Relaxed crystal structures

Mg7NbO6(O2)5 (R3), relaxed in r2SCAN:
{"group": "R3", "cell": {"a": 6.983, "c": 16.999}, "sites": [["Mg", "3a", 0, 0, 0], ["Mg", "9b", 0.001, 0.4956, 0.4994], ["Mg", "9b", 0.1667, 0.8292, 0.3381], ["Nb", "3a", 0, 0, 0.4914], ["O", "3a", 0, 0, 0.2084], ["O", "3a", 0, 0, 0.2969], ["O", "3a", 0, 0, 0.7109], ["O", "3a", 0, 0, 0.7984], ["O", "9b", 0.0493, 0.7815, 0.5726], ["O", "9b", 0.0961, 0.6793, 0.7289], ["O", "9b", 0.0999, 0.4292, 0.108], ["O", "9b", 0.1006, 0.3849, 0.5985]]}

Mg7ReO6(O2)5 (P1), relaxed in r2SCAN:
{"group": "P1", "cell": {"a": 6.903, "b": 6.947, "c": 6.972, "alpha": 60.04, "beta": 90.3, "gamma": 60.55}, "sites": [["Re", "1a", 0.0155, -0.0153, 1.0313], ["Mg", "1a", 0.5016, 0.0082, 0.007], ["Mg", "1a", -0.0045, 0.4894, 0.4987], ["Mg", "1a", 0.0149, 0.4723, 0.0222], ["Mg", "1a", 0.4916, 0.005, 0.4885], ["Mg", "1a", 0, 0, 0.4983], ["Mg", "1a", 0.5048, 0.4946, 0.0034], ["Mg", "1a", 0.5021, 0.5183, 0.4965], ["O", "1a", 0.1996, 0.416, 0.7865], ["O", "1a", 0.2926, 0.5884, 0.7056], ["O", "1a", 0.1977, 0.5924, 0.1334], ["O", "1a", 0.3055, 0.4133, 0.3923], ["O", "1a", 0.7367, 0.0756, 0.8067], ["O", "1a", 0.8065, 0.9013, 0.7209], ["O", "1a", 0.9377, 0.8628, 0.2906], ["O", "1a", 0.5539, 0.1396, 0.1835], ["O", "1a", 0.6999, 0.4173, 0.2941], ["O", "1a", 0.7813, 0.5998, 0.1932], ["O", "1a", 0.6904, 0.6314, 0.5628], ["O", "1a", 0.8363, 0.3307, 0.9444], ["O", "1a", 0.1795, 0.1286, 0.3337], ["O", "1a", 0.2848, 0.9086, 0.1628], ["O", "1a", 0.3851, 0.9075, 0.8037], ["O", "1a", 0.1249, 0.062, 0.7408]]}

Mg7ReO6(O2)5 (P1), relaxed in PBE0:
{"group": "P1", "cell": {"a": 6.949, "b": 6.907, "c": 6.965, "alpha": 59.92, "beta": 90.17, "gamma": 60.12}, "sites": [["Re", "1a", -0.0255, 0.0244, 0.9868], ["Mg", "1a", 0.5019, -0.0134, 0.0063], ["Mg", "1a", -0.0151, 0.5, 0.5066], ["Mg", "1a", -0.0072, 0.512, -0.0141], ["Mg", "1a", 0.509, -0.0109, 0.502], ["Mg", "1a", -0.0009, 0.0012, 0.5046], ["Mg", "1a", 0.5058, 0.509, -0.0128], ["Mg", "1a", 0.5045, 0.4902, 0.504], ["O", "1a", 0.215, 0.4032, 0.7944], ["O", "1a", 0.2952, 0.5829, 0.7053], ["O", "1a", 0.1956, 0.6102, 0.1178], ["O", "1a", 0.2817, 0.4253, 0.3747], ["O", "1a", 0.716, 0.0826, 0.8434], ["O", "1a", 0.8149, 0.8775, 0.6775], ["O", "1a", 0.8673, 0.9208, 0.2746], ["O", "1a", 0.6119, 0.1023, 0.1961], ["O", "1a", 0.7056, 0.411, 0.2887], ["O", "1a", 0.8026, 0.5732, 0.2076], ["O", "1a", 0.6708, 0.6339, 0.5459], ["O", "1a", 0.833, 0.3617, 0.9174], ["O", "1a", 0.1992, 0.091, 0.2886], ["O", "1a", 0.2645, 0.9265, 0.1967], ["O", "1a", 0.4368, 0.8813, 0.8051], ["O", "1a", 0.0663, 0.1058, 0.724]]}

Mg7CrO2(O2)7 (P1), relaxed in r2SCAN:
{"group": "P1", "cell": {"a": 6.803, "b": 6.814, "c": 6.84, "alpha": 60.91, "beta": 90.04, "gamma": 59.88}, "sites": [["Cr", "1a", -0.0022, 0.0034, 1.0043], ["Mg", "1a", 0.5026, -0.0034, 0.0058], ["Mg", "1a", -0.0094, 0.5024, 0.5004], ["Mg", "1a", -0.0025, 0.4944, -0.005], ["Mg", "1a", 0.5022, 0, 0.4976], ["Mg", "1a", -0.0013, 0.0022, 0.497], ["Mg", "1a", 0.5103, 0.4984, -0.0042], ["Mg", "1a", 0.5051, 0.5059, 0.5024], ["O", "1a", 0.2086, 0.4097, 0.7925], ["O", "1a", 0.2933, 0.5914, 0.7056], ["O", "1a", 0.2032, 0.5955, 0.1184], ["O", "1a", 0.2918, 0.4162, 0.382], ["O", "1a", 0.7169, 0.0851, 0.8016], ["O", "1a", 0.7974, 0.9095, 0.7092], ["O", "1a", 0.8838, 0.9105, 0.2852], ["O", "1a", 0.6179, 0.0961, 0.1994], ["O", "1a", 0.705, 0.4112, 0.2956], ["O", "1a", 0.7953, 0.5868, 0.1986], ["O", "1a", 0.6852, 0.633, 0.5634], ["O", "1a", 0.8253, 0.3516, 0.9318], ["O", "1a", 0.2056, 0.0911, 0.2947], ["O", "1a", 0.2791, 0.9196, 0.1989], ["O", "1a", 0.3821, 0.9136, 0.7962], ["O", "1a", 0.1153, 0.082, 0.721]]}

Mg7WO8(O2)4 (P1), relaxed in r2SCAN:
{"group": "P1", "cell": {"a": 6.919, "b": 6.904, "c": 7.018, "alpha": 60.52, "beta": 89.71, "gamma": 60.14}, "sites": [["W", "1a", 0.0289, -0.0016, 0.9859], ["Mg", "1a", 0.5055, -0.0041, -0.0017], ["Mg", "1a", -0.0044, 0.5054, 0.4952], ["Mg", "1a", -0.0077, 0.5, 0], ["Mg", "1a", 0.4985, 0.0097, 0.501], ["Mg", "1a", 0, 0.0081, 0.4974], ["Mg", "1a", 0.5057, 0.4943, 0], ["Mg", "1a", 0.502, 0.5067, 0.498], ["O", "1a", 0.2063, 0.4137, 0.7984], ["O", "1a", 0.2926, 0.5933, 0.7063], ["O", "1a", 0.1583, 0.6483, 0.0653], ["O", "1a", 0.3131, 0.3797, 0.4482], ["O", "1a", 0.7186, 0.0788, 0.8027], ["O", "1a", 0.7966, 0.9156, 0.704], ["O", "1a", 0.8844, 0.9102, 0.2776], ["O", "1a", 0.6233, 0.0874, 0.1986], ["O", "1a", 0.7016, 0.4089, 0.2953], ["O", "1a", 0.7905, 0.5831, 0.2082], ["O", "1a", 0.6784, 0.6467, 0.5477], ["O", "1a", 0.8242, 0.3387, 0.9334], ["O", "1a", 0.1867, 0.1401, 0.3175], ["O", "1a", 0.29, 0.8955, 0.1693], ["O", "1a", 0.4615, 0.8551, 0.8188], ["O", "1a", 0.0662, 0.1261, 0.7045]]}

CuMg7(O2)8 (P-1), relaxed in r2SCAN:
{"group": "P-1", "cell": {"a": 6.789, "b": 6.809, "c": 6.844, "alpha": 60.21, "beta": 60.5, "gamma": 89.97}, "sites": [["Cu", "1a", 0, 0, 0], ["Mg", "1b", 0, 0, 0.5], ["Mg", "1c", 0, 0.5, 0], ["Mg", "1d", 0.5, 0, 0], ["Mg", "1e", 0.5, 0.5, 0], ["Mg", "1f", 0.5, 0, 0.5], ["Mg", "1g", 0, 0.5, 0.5], ["Mg", "1h", 0.5, 0.5, 0.5], ["O", "2i", 0.1164, 0.201, 0.0854], ["O", "2i", 0.1992, 0.7983, 0.0871], ["O", "2i", 0.2041, 0.6169, 0.5896], ["O", "2i", 0.2084, 0.3013, 0.3986], ["O", "2i", 0.2921, 0.709, 0.9111], ["O", "2i", 0.2941, 0.8829, 0.4097], ["O", "2i", 0.3093, 0.2173, 0.5644], ["O", "2i", 0.3816, 0.2922, 0.912]]}

Mg7Mn(O2)8 (R-3), relaxed in r2SCAN:
{"group": "R-3", "cell": {"a": 6.874, "c": 16.861}, "sites": [["Mg", "3a", 0, 0, 0], ["Mg", "9d", 0.5, 0, 0.5], ["Mg", "9e", 0.5, 0, 0], ["Mn", "3b", 0, 0, 0.5], ["O", "6c", 0, 0, 0.2062], ["O", "6c", 0, 0, 0.2946], ["O", "18f", 0.0462, 0.272, 0.0684], ["O", "18f", 0.0497, 0.2815, 0.5705]]}

Mg7MoO4(O2)6 (P1), relaxed in r2SCAN:
{"group": "P1", "cell": {"a": 6.826, "b": 6.827, "c": 6.997, "alpha": 62, "beta": 89.81, "gamma": 59.54}, "sites": [["Mo", "1a", -0.0023, -0.0013, 1.0029], ["Mg", "1a", 0.5008, -0.0039, 0.0078], ["Mg", "1a", -0.0141, 0.5053, 0.5029], ["Mg", "1a", 0.0031, 0.5017, -0.0013], ["Mg", "1a", 0.503, -0.0061, 0.5], ["Mg", "1a", -0.0002, 0.0009, 0.4991], ["Mg", "1a", 0.5018, 0.5037, -0.0037], ["Mg", "1a", 0.504, 0.5079, 0.5006], ["O", "1a", 0.2096, 0.4097, 0.8019], ["O", "1a", 0.2957, 0.5888, 0.7098], ["O", "1a", 0.1815, 0.6403, 0.0764], ["O", "1a", 0.3129, 0.3702, 0.4496], ["O", "1a", 0.7154, 0.0765, 0.8046], ["O", "1a", 0.7969, 0.909, 0.7052], ["O", "1a", 0.8801, 0.9099, 0.2859], ["O", "1a", 0.6155, 0.1016, 0.195], ["O", "1a", 0.7046, 0.4122, 0.2898], ["O", "1a", 0.794, 0.5876, 0.1954], ["O", "1a", 0.6795, 0.637, 0.5558], ["O", "1a", 0.8448, 0.3308, 0.951], ["O", "1a", 0.2026, 0.0941, 0.295], ["O", "1a", 0.2815, 0.9218, 0.2011], ["O", "1a", 0.3829, 0.9092, 0.8022], ["O", "1a", 0.1167, 0.0856, 0.7196]]}
